Relaxed point defects in Si2ON2 (Cmc21)

Each is one defect in a periodic cell, named by the atoms that it adds and removes. Nearby atoms may have rearranged, and its site needn't be the most stable one. Unless it was free, the lattice is the bulk crystal's, which may come from another functional.

F in place of one N atom (FN31O16Si32, charge +2), relaxed in r2SCAN:
80
Lattice="8.8851 -5.5014 0 -8.8851 -5.5014 0 0 -5.5014 -9.7122" pbc="T T T"
Si 2.845 -12.829 -9.704
Si -7.339 -10.124 -9.678
Si 1.475 -10.079 -9.682
O -4.387 -12.677 -9.451
O -0.086 -9.786 -9.465
O -0.018 -15.391 -9.413
O 4.418 -12.589 -9.432
N -2.467 -14.472 -8.99
N -1.928 -11.713 -8.974
N 6.924 -11.732 -8.998
N -6.881 -11.625 -8.965
N -2.588 -8.974 -8.971
N 2.427 -14.345 -8.914
N 1.966 -11.554 -8.923
N 2.217 -8.676 -8.784
Si 1.436 -7.133 -7.733
Si -1.583 -11.862 -7.297
Si 1.546 -11.775 -7.26
Si -2.882 -9.122 -7.289
Si 6.06 -9.123 -7.329
Si -5.921 -8.885 -7.323
Si -1.613 -6.395 -7.336
O 4.474 -9.5 -7.158
Si 2.93 -9.125 -7.195
O -0.021 -6.833 -7.18
O -0.001 -12.163 -7.041
O -4.478 -9.459 -6.998
N -2.5 -13.12 -6.554
N 6.966 -10.381 -6.573
N 2.512 -13 -6.496
N -1.97 -10.36 -6.539
N 1.931 -10.296 -6.477
N -2.534 -7.607 -6.545
N 2.513 -7.592 -6.504
F -6.869 -10.117 -6.412
Si -1.602 -10.207 -4.863
Si 6.01 -7.456 -4.878
Si -2.861 -7.442 -4.86
Si -1.588 -4.701 -4.898
Si 1.533 -10.124 -4.809
Si 2.854 -7.382 -4.837
Si -5.992 -7.334 -4.812
O 0.003 -4.293 -4.758
Si 1.557 -4.587 -4.707
O -0.041 -9.835 -4.61
O 4.436 -7.106 -4.642
O -4.42 -7.05 -4.591
N -1.938 -11.728 -4.12
N 1.946 -11.625 -4.065
N -2.541 -8.967 -4.122
N 6.367 -8.978 -4.132
N -6.371 -8.865 -4.073
N 2.434 -8.863 -4.066
N -1.887 -6.215 -4.134
N 1.97 -6.099 -4.084
Si -2.903 -3.602 -2.456
Si -2.852 -9.105 -2.441
Si 2.842 -9.035 -2.405
Si 7.309 -6.367 -2.443
Si -7.332 -6.279 -2.401
Si -1.568 -6.335 -2.446
Si 1.579 -6.264 -2.39
Si 2.909 -3.53 -2.396
O 0.002 -12.184 -2.164
O 4.405 -9.395 -2.196
O 0.015 -6.584 -2.175
O -4.43 -9.402 -2.144
N -1.929 -10.35 -1.7
N -2.462 -7.596 -1.699
N 6.361 -7.598 -1.695
N -6.344 -7.51 -1.68
N 2.493 -7.509 -1.651
N -1.991 -4.843 -1.692
N 1.915 -10.269 -1.634
N 1.939 -4.732 -1.625
Si -5.935 -7.313 -0.055
Si -2.805 -7.468 -0.026
Si -1.644 -4.692 -0.02
Si 7.312 -4.722 -0.028
Si -2.909 -1.953 -0.028

F in place of one N atom (FN31O16Si32), loosely relaxed in r2SCAN:
80
Lattice="8.8851 -5.5014 0 -8.8851 -5.5014 0 0 -5.5014 -9.7122" pbc="T T T"
Si -2.878 -12.964 -9.702
Si -1.617 -10.201 -9.692
Si 7.335 -10.201 -9.706
Si -7.275 -10.14 -9.681
Si -2.862 -7.434 -9.71
Si 2.846 -7.374 -9.672
O 0.022 -15.335 -9.505
O -4.446 -12.625 -9.459
O 4.474 -12.48 -9.497
O -0.052 -9.824 -9.45
N 2.605 -14.347 -9.088
N 6.991 -11.728 -8.954
N 1.937 -11.622 -8.989
N -2.487 -14.471 -8.948
N -1.953 -11.72 -8.944
N -2.596 -8.976 -8.945
N 2.442 -8.883 -8.945
N -6.871 -11.583 -8.8
Si -6.022 -8.796 -7.426
Si -1.582 -11.864 -7.274
Si 1.567 -11.729 -7.309
Si -2.967 -9.131 -7.266
Si 2.869 -9.061 -7.287
Si 6.015 -9.131 -7.282
Si -1.576 -6.389 -7.273
O 4.435 -9.445 -7.076
F -7.573 -9.325 -7.084
Si 1.599 -6.305 -7.068
O 0.011 -12.12 -7.034
O -4.593 -9.444 -7.003
O 0 -6.693 -7.004
N 2.656 -12.849 -6.579
N -2.47 -13.13 -6.516
N -2.029 -10.367 -6.514
N 6.91 -10.386 -6.523
N 1.888 -10.244 -6.531
N -2.556 -7.618 -6.524
N 2.576 -7.586 -6.472
Si 1.602 -4.876 -4.978
Si -6.016 -7.423 -4.869
Si -1.551 -4.742 -4.864
Si -1.596 -10.206 -4.849
Si 1.55 -10.177 -4.849
Si -2.889 -7.462 -4.834
Si 2.925 -7.486 -4.799
Si 6.065 -7.483 -4.839
O 0.038 -4.482 -4.702
O -0.027 -9.855 -4.617
O 4.498 -7.188 -4.548
O -4.451 -7.135 -4.531
N -6.419 -8.99 -4.215
N -1.924 -11.722 -4.093
N 1.921 -11.7 -4.107
N -2.521 -8.976 -4.091
N 2.502 -8.984 -4.071
N 6.458 -8.984 -4.084
N -1.944 -6.235 -4.089
N 2.014 -6.251 -4.044
Si 2.822 -3.579 -2.488
Si -2.907 -9.118 -2.42
Si 2.887 -9.089 -2.402
Si -1.581 -6.376 -2.413
Si 7.312 -6.35 -2.416
Si -7.312 -6.318 -2.423
Si 1.561 -6.328 -2.417
Si -2.844 -3.615 -2.422
O 0.002 -12.127 -2.157
O -4.491 -9.419 -2.222
O 4.463 -9.405 -2.187
O -0.004 -6.691 -2.178
N -1.986 -10.358 -1.655
N -6.41 -7.567 -1.664
N -2.508 -7.615 -1.662
N 6.421 -7.615 -1.66
N 2.528 -7.543 -1.704
N -1.961 -4.87 -1.654
N 1.887 -4.791 -1.692
N 1.979 -10.334 -1.64
Si 2.909 -7.315 -0.069
Si 1.526 -4.611 -0.018

F in place of one N atom (FN31O16Si32, charge -2), loosely relaxed in r2SCAN:
80
Lattice="8.8851 -5.5014 0 -8.8851 -5.5014 0 0 -5.5014 -9.7122" pbc="T T T"
Si 1.603 -10.139 -9.68
Si 2.874 -12.913 -9.631
Si 2.827 -7.359 -9.62
O -4.439 -12.591 -9.495
O 4.475 -12.616 -9.463
Si -7.429 -10.119 -9.441
O 0.01 -9.863 -9.448
N -2.508 -14.46 -8.977
N -1.922 -11.718 -8.962
N 6.963 -11.7 -9.001
N -2.495 -8.966 -8.966
N 2.002 -11.618 -8.899
N 2.497 -8.901 -8.901
N 2.45 -14.344 -8.801
N -6.944 -11.66 -8.764
F -8.38 -10.019 -7.768
Si -1.537 -11.858 -7.29
Si -2.914 -9.117 -7.293
Si 6.035 -9.138 -7.303
Si -1.592 -6.414 -7.318
Si 1.622 -11.758 -7.229
Si 2.88 -9.059 -7.234
Si -6.065 -9 -7.068
O -0.109 -7.005 -7.083
O 0.042 -12.132 -7.03
O -4.467 -9.463 -7.036
O 4.459 -9.434 -7.043
Si 1.422 -6.342 -7.035
N 6.912 -10.409 -6.555
N -2.608 -7.59 -6.551
N -2.433 -13.132 -6.548
N 2.631 -12.875 -6.456
N -1.95 -10.348 -6.542
N 1.92 -10.253 -6.457
N 2.54 -7.6 -6.446
Si 1.716 -4.762 -5.262
Si -1.589 -10.186 -4.867
Si 6.1 -7.503 -4.871
Si -2.892 -7.418 -4.864
Si -1.452 -4.731 -4.925
O 0.118 -4.39 -4.859
Si 1.562 -10.127 -4.779
Si -6.016 -7.362 -4.755
Si 2.924 -7.444 -4.794
O -0.031 -9.828 -4.584
O 4.534 -7.263 -4.589
O -4.422 -7.034 -4.484
N -1.918 -11.717 -4.132
N -2.549 -8.958 -4.13
N 6.533 -8.992 -4.111
N -6.435 -8.884 -4.104
N -1.868 -6.226 -4.133
N 2.167 -6.1 -4.076
N 1.959 -11.608 -3.991
N 2.458 -8.906 -3.984
Si -2.945 -9.077 -2.459
Si -1.5 -6.37 -2.456
Si -2.809 -3.626 -2.457
Si 1.675 -6.279 -2.448
Si 7.289 -6.329 -2.446
Si 2.778 -3.513 -2.441
Si 2.885 -9.081 -2.312
O 0.084 -6.648 -2.267
Si -7.301 -6.229 -2.305
O -0.019 -12.008 -2.154
O 4.494 -9.392 -2.235
O -4.516 -9.273 -2.181
N -2.159 -10.391 -1.709
N -2.444 -7.599 -1.688
N 6.442 -7.626 -1.691
N -1.908 -4.871 -1.678
N -6.485 -7.548 -1.578
N 2.533 -7.538 -1.603
N 1.949 -4.786 -1.634
N 2.07 -10.316 -1.468
O -0.073 -9.775 -0.265
Si 7.268 -4.685 -0.086
Si -2.871 -7.441 -0.018
Si -1.553 -4.701 -0.001
Si -2.85 -1.952 -0.025

F in place of one N atom (FN31O16Si32, charge -4), loosely relaxed in r2SCAN:
80
Lattice="8.8851 -5.5014 0 -8.8851 -5.5014 0 0 -5.5014 -9.7122" pbc="T T T"
O -0.053 -15.386 -9.658
Si 1.628 -10.227 -9.681
Si 2.802 -13.057 -9.637
Si -7.356 -10.287 -9.623
Si 2.789 -7.451 -9.638
O 4.38 -12.685 -9.501
O -4.486 -12.565 -9.527
O 0.026 -9.901 -9.508
N 6.76 -11.625 -9.058
N -2.488 -14.399 -8.998
N -1.972 -11.674 -8.965
N 2.605 -9.026 -8.953
N -2.52 -8.931 -8.979
N 1.916 -11.753 -8.913
N -6.386 -9.066 -8.91
N 1.721 -6.327 -8.909
Si 0.74 -7.138 -7.409
Si -1.456 -6.354 -7.432
F 0.732 -14.621 -7.264
Si -1.613 -11.812 -7.284
Si -3.017 -9.059 -7.293
Si 6.052 -9.148 -7.309
Si 1.583 -11.821 -7.22
O 4.529 -9.651 -7.161
Si 2.963 -9.074 -7.233
Si -6.362 -9.185 -7.081
O -0.031 -12.003 -7
O -4.572 -9.369 -7.041
N 7.028 -10.335 -6.565
N -2.53 -7.545 -6.587
N -2.502 -13.101 -6.546
N 2.511 -13.021 -6.473
N -2.05 -10.315 -6.544
N 2.016 -10.33 -6.485
N 2.983 -7.615 -6.473
O 0.8 -6.075 -6.116
Si 1.622 -4.904 -5.195
Si -1.574 -10.158 -4.902
Si 6.096 -7.485 -4.852
Si -2.862 -7.382 -4.921
Si -1.385 -4.704 -4.922
Si 1.605 -10.175 -4.837
Si -6.005 -7.458 -4.811
Si 3.029 -7.474 -4.843
O 0.004 -9.857 -4.652
O -4.417 -7.044 -4.58
O 0.142 -4.326 -4.543
O 4.588 -7.243 -4.348
N -1.889 -11.688 -4.148
N 1.955 -11.685 -4.055
N 6.534 -8.981 -4.124
N -6.354 -8.949 -4.092
N -2.495 -8.91 -4.142
N -1.884 -6.189 -4.14
N 2.22 -6.173 -4.054
N 2.493 -8.955 -4.036
Si -2.885 -9.043 -2.478
Si -1.507 -6.324 -2.472
Si 1.684 -6.338 -2.464
Si 7.307 -6.321 -2.463
Si -2.829 -3.603 -2.482
Si 2.845 -3.593 -2.455
Si 2.872 -9.131 -2.38
Si -7.298 -6.358 -2.389
O 0.07 -6.642 -2.274
O -0.014 -12.128 -2.18
O 4.481 -9.438 -2.228
O -4.438 -9.341 -2.165
N -1.992 -10.311 -1.753
N 6.384 -7.583 -1.719
N -2.461 -7.548 -1.699
N -1.912 -4.829 -1.684
N 2.002 -10.389 -1.604
N -6.443 -7.626 -1.623
N 2.469 -7.638 -1.618
N 2.009 -4.866 -1.634
Si 7.256 -4.666 -0.073
Si -2.908 -7.402 -0.025
Si -1.562 -4.662 0.001
Si -2.934 -1.931 -0.048

F in place of one N atom (FN31O16Si32, charge -3, atomic moments summing to 0.4 μB), loosely relaxed in r2SCAN:
80
Lattice="8.8851 -5.5014 0 -8.8851 -5.5014 0 0 -5.5014 -9.7122" pbc="T T T"
Si -2.888 -12.938 -9.71
Si -1.554 -10.195 -9.704
Si 1.612 -10.164 -9.67
Si 2.881 -12.945 -9.637
Si 2.802 -7.375 -9.64
O -4.457 -12.604 -9.484
O 4.481 -12.605 -9.479
Si -7.409 -10.134 -9.523
O 0.015 -9.89 -9.448
N -2.495 -14.449 -8.957
N 6.968 -11.671 -8.983
N -2.465 -8.941 -8.955
N 2.486 -14.396 -8.857
N -1.944 -11.704 -8.949
N 2.004 -11.65 -8.906
N 2.505 -8.92 -8.906
N 1.862 -6.195 -8.88
F -8.372 -10.014 -7.797
Si -1.53 -11.849 -7.281
Si -2.873 -9.088 -7.277
Si 6.046 -9.131 -7.28
Si -1.532 -6.388 -7.301
Si 1.646 -11.809 -7.232
Si 2.877 -9.04 -7.231
Si -6.08 -9.202 -7.081
O -0.051 -6.965 -7.125
Si 1.477 -6.19 -7.063
O 0.046 -12.14 -7.047
O -4.406 -9.407 -7.006
O 4.467 -9.426 -7.036
N -2.439 -13.114 -6.532
N 2.613 -12.967 -6.492
N 6.955 -10.38 -6.52
N -1.911 -10.333 -6.534
N 1.942 -10.279 -6.475
N -2.542 -7.569 -6.533
N 2.538 -7.57 -6.47
Si 1.598 -4.734 -5.204
Si -1.564 -10.184 -4.858
Si 6.062 -7.477 -4.861
Si -2.894 -7.426 -4.861
Si -1.499 -4.718 -4.856
Si 1.591 -10.145 -4.799
Si -6.027 -7.418 -4.802
Si 2.899 -7.412 -4.819
O -0.004 -9.839 -4.573
O 4.507 -7.175 -4.59
O 0.033 -4.372 -4.553
O -4.434 -7.072 -4.52
N -1.914 -11.714 -4.125
N -2.526 -8.958 -4.117
N 6.428 -8.981 -4.103
N -6.433 -8.897 -4.074
N -1.922 -6.223 -4.098
N 2.121 -6.111 -4.057
N 1.968 -11.637 -4.03
N 2.492 -8.911 -4.021
Si -2.935 -9.08 -2.448
Si -1.521 -6.362 -2.435
Si 1.655 -6.283 -2.439
Si 7.3 -6.33 -2.441
Si -2.836 -3.609 -2.434
Si 2.791 -3.53 -2.434
Si 2.873 -9.071 -2.34
Si -7.289 -6.257 -2.345
O -0.008 -12.037 -2.175
O 4.477 -9.376 -2.18
O -4.501 -9.304 -2.167
O 0.059 -6.643 -2.227
N -2.139 -10.388 -1.702
N -2.457 -7.599 -1.667
N 6.448 -7.614 -1.676
N -1.93 -4.859 -1.664
N -6.461 -7.558 -1.602
N 2.52 -7.544 -1.613
N 1.955 -4.797 -1.622
N 2.046 -10.321 -1.544
O -0.067 -9.736 -0.286
Si 7.285 -4.668 -0.077
Si -2.838 -1.93 -0.006

F in place of one N atom (FN31O16Si32, charge -1, atomic moments summing to 0.5 μB), loosely relaxed in r2SCAN:
80
Lattice="8.8851 -5.5014 0 -8.8851 -5.5014 0 0 -5.5014 -9.7122" pbc="T T T"
Si -1.56 -10.208 -9.706
Si 1.59 -10.138 -9.684
Si 2.847 -7.367 -9.654
Si 2.876 -12.914 -9.645
Si -7.34 -10.132 -9.617
O -4.434 -12.588 -9.486
O 4.469 -12.628 -9.45
O 0.003 -9.861 -9.444
N -2.514 -14.471 -8.965
N -1.92 -11.724 -8.956
N 6.969 -11.713 -8.98
N -2.508 -8.977 -8.957
N 1.995 -11.628 -8.915
N 2.484 -8.888 -8.922
N 2.439 -14.378 -8.834
N -6.948 -11.642 -8.849
F 0.568 -4.685 -7.496
Si -1.541 -11.859 -7.284
Si -2.914 -9.13 -7.285
Si 6.016 -9.126 -7.29
Si -1.614 -6.414 -7.293
Si 1.61 -11.756 -7.247
Si 2.853 -9.005 -7.249
Si 1.374 -6.255 -7.16
Si -6.055 -9.033 -7.12
O 0.04 -12.128 -7.027
O -4.478 -9.484 -7.027
O 4.43 -9.368 -7.028
O -0.111 -6.968 -7.008
N -2.427 -13.13 -6.537
N 2.583 -12.937 -6.479
N -1.958 -10.355 -6.53
N 6.885 -10.406 -6.538
N 1.923 -10.243 -6.488
N -2.612 -7.605 -6.539
N 2.495 -7.506 -6.494
Si 1.738 -4.693 -5.078
Si -1.59 -10.189 -4.857
Si 6.092 -7.491 -4.866
Si -2.888 -7.428 -4.852
Si -1.474 -4.73 -4.909
Si 1.556 -10.117 -4.813
Si -6.008 -7.355 -4.788
Si 2.914 -7.413 -4.84
O 0.114 -4.424 -4.822
O -0.03 -9.829 -4.589
O 4.517 -7.234 -4.616
O -4.428 -7.04 -4.51
N -1.923 -11.714 -4.115
N -2.543 -8.961 -4.115
N 6.529 -8.979 -4.103
N -6.412 -8.875 -4.094
N -1.882 -6.225 -4.121
N 2.141 -6.102 -4.068
N 1.955 -11.611 -4.042
N 2.462 -8.884 -4.041
Si -2.914 -9.088 -2.441
Si 2.902 -9.053 -2.381
Si -1.514 -6.369 -2.444
Si -7.298 -6.256 -2.365
Si 1.653 -6.285 -2.432
Si 7.302 -6.336 -2.435
Si -2.806 -3.619 -2.45
Si 2.817 -3.526 -2.423
O 4.492 -9.391 -2.253
O 0.072 -6.654 -2.251
O 0 -12.048 -2.16
O -4.489 -9.326 -2.175
N -2.082 -10.376 -1.689
N -2.45 -7.601 -1.676
N 6.438 -7.619 -1.676
N -1.915 -4.869 -1.671
N 2.049 -10.302 -1.577
N -6.437 -7.537 -1.618
N 2.536 -7.541 -1.618
N 1.944 -4.783 -1.641
O -0.039 -9.784 -0.084
Si -2.866 -7.448 -0.006
Si 7.289 -4.693 -0.047
Si -2.851 -1.959 -0.01

F in place of one N atom (FN31O16Si32, charge +1, atomic moments summing to 0.5 μB), loosely relaxed in r2SCAN:
80
Lattice="8.8851 -5.5014 0 -8.8851 -5.5014 0 0 -5.5014 -9.7122" pbc="T T T"
Si -7.345 -10.235 -9.681
Si 7.305 -10.148 -9.702
Si -2.872 -7.411 -9.692
O -4.438 -12.55 -9.476
O 0.02 -9.85 -9.497
O -0.009 -15.333 -9.433
O 4.425 -12.649 -9.421
N -2.515 -14.406 -8.959
N -1.934 -11.662 -8.956
N 1.935 -11.706 -8.97
N 2.533 -8.957 -8.982
N 1.862 -6.276 -8.988
N 2.492 -14.476 -8.938
N 6.924 -11.657 -8.936
N -2.473 -8.917 -8.944
Si 1.109 -7.139 -7.661
Si -1.572 -11.823 -7.283
Si 1.546 -11.843 -7.301
Si -2.802 -9.064 -7.273
Si 2.868 -9.131 -7.291
Si 5.979 -9.025 -7.29
Si -5.877 -8.948 -7.342
Si -1.63 -6.236 -7.253
O -0.008 -12.203 -7.039
O -4.398 -9.421 -7.003
O 4.425 -9.384 -7.028
O -0.024 -6.255 -6.9
N 2.378 -7.637 -6.564
N 2.51 -13.067 -6.526
N -2.527 -13.031 -6.529
N 1.931 -10.358 -6.536
N -1.907 -10.308 -6.521
N 6.825 -10.27 -6.5
N -2.463 -7.552 -6.519
F -6.794 -10.166 -6.418
Si 1.564 -10.192 -4.859
Si 2.801 -7.445 -4.915
Si 5.967 -7.391 -4.859
Si -1.615 -4.62 -4.865
Si -1.575 -10.17 -4.841
Si -5.99 -7.403 -4.843
Si -2.838 -7.398 -4.844
O -0.006 -4.255 -4.759
O 4.374 -7.095 -4.69
Si 1.535 -4.643 -4.74
O -0.001 -9.877 -4.592
O -4.421 -7.091 -4.622
N -2.001 -11.66 -4.084
N 1.951 -11.694 -4.096
N -6.358 -8.937 -4.107
N -2.472 -8.906 -4.095
N 2.47 -8.939 -4.106
N 6.377 -8.886 -4.082
N 1.903 -6.178 -4.138
N -1.926 -6.138 -4.101
Si -2.842 -9.062 -2.424
Si 2.856 -9.104 -2.434
Si -7.321 -6.342 -2.422
Si -1.573 -6.3 -2.425
Si 1.571 -6.347 -2.436
Si 7.3 -6.319 -2.42
Si -2.885 -3.555 -2.414
Si 2.909 -3.59 -2.424
O -0.011 -12.177 -2.205
O -4.412 -9.414 -2.186
O 4.431 -9.408 -2.186
O 0 -6.635 -2.186
N -1.923 -10.302 -1.664
N -6.369 -7.586 -1.699
N 2.49 -7.587 -1.683
N -2.495 -7.545 -1.677
N 6.364 -7.547 -1.652
N -1.944 -4.792 -1.672
N 1.969 -4.836 -1.699
N 1.94 -10.341 -1.649
Si -2.863 -7.391 -0.006
Si 2.856 -7.442 -0.017
Si -1.559 -4.657 -0.003
Si 1.583 -4.69 -0.025
Si 2.901 -1.928 -0.034
